Relaxed surfaces of Y4GeTe3 (Cmmm)

Miller indices refer to the conventional cell with roughly a = 8.7 Å, b = 12.3 Å, c = 4.3 Å. A slab's termination, or an adsorbate's site, needn't be the most stable one. Unless it was free, the lattice is the bulk crystal's, which may come from another functional.

A (201) slab (3 Ge, 9 Te and 12 Y atoms), relaxed in RPBE:
24
Lattice="8.7355 0 0 0.0001 8.7355 0 0 0 21.8132" pbc="T T F"
Te 5.45 1.081 7.573
Te 1.082 5.45 7.573
Te 1.068 1.068 7.698
Ge 5.453 5.453 7.777
Y 7.481 3.413 7.968
Y 3.413 7.481 7.968
Y 7.474 7.474 7.965
Y 3.382 3.382 8.112
Y 5.334 5.334 10.819
Y 5.331 1.256 10.907
Ge 3.294 3.294 10.907
Te 7.662 3.294 10.907
Y 1.256 5.331 10.907
Te 3.294 7.662 10.907
Te 7.662 7.662 10.907
Y 1.254 1.254 10.995
Y 3.206 3.206 13.701
Y 7.842 3.175 13.845
Y 3.175 7.842 13.845
Y 7.849 7.849 13.849
Ge 1.135 1.135 14.036
Te 5.52 5.52 14.115
Te 5.506 1.138 14.24
Te 1.138 5.506 14.24

A (201) slab with N added as an adsorbate (3 Ge, 1 N, 9 Te and 12 Y atoms), relaxed in RPBE with the first 15 atoms held:
25
Lattice="8.7355 0 0 0.0001 8.7355 0 0 0 21.8132" pbc="T T F"
Te 5.45 1.081 6.323
Te 1.082 5.45 6.323
Te 1.068 1.068 6.448
Ge 5.453 5.453 6.527
Y 7.481 3.413 6.718
Y 3.413 7.481 6.718
Y 7.474 7.474 6.715
Y 3.382 3.382 6.862
Y 5.334 5.334 9.569
Y 5.331 1.256 9.657
Ge 3.294 3.294 9.657
Te 7.662 3.294 9.657
Y 1.256 5.331 9.657
Te 3.294 7.662 9.657
Te 7.662 7.662 9.657
Y 1.242 1.242 9.676
Y 3.286 3.326 12.44
Y 3.272 7.614 12.582
Ge 1.454 1.093 12.753
Te 5.345 1.099 12.846
Y 7.92 2.916 12.768
Y 7.922 8.012 12.769
Te 5.585 5.473 12.872
Te 1.084 5.462 12.987
N 8.471 1.097 13.705

A (010) slab (3 Ge, 9 Te and 12 Y atoms), relaxed in r2SCAN+rVV10 with the first 8 atoms held:
24
Lattice="4.2728 0 0 0 8.6793 0 0 0 30.7093" pbc="T T F"
Y 2.136 4.34 13.736
Te 0 2.17 13.93
Te 0 6.509 13.93
Y 2.136 0 14.124
Ge 2.136 0 16.973
Y 0 1.944 16.973
Te 2.136 4.34 16.973
Y 0 6.735 16.973
Te 0 2.152 7.585
Te 0 6.527 7.585
Y 2.136 0 8.11
Y 2.136 4.34 8.183
Y 0 2.42 10.797
Y 0 6.259 10.797
Ge 2.136 4.34 10.94
Te 2.136 0 11.029
Y 2.136 0 19.86
Te 0 2.169 20.002
Te 0 6.511 20.002
Y 2.136 4.34 20.189
Y 0 2.397 22.982
Y 0 6.282 22.982
Te 2.136 0 23.14
Ge 2.136 4.34 23.094
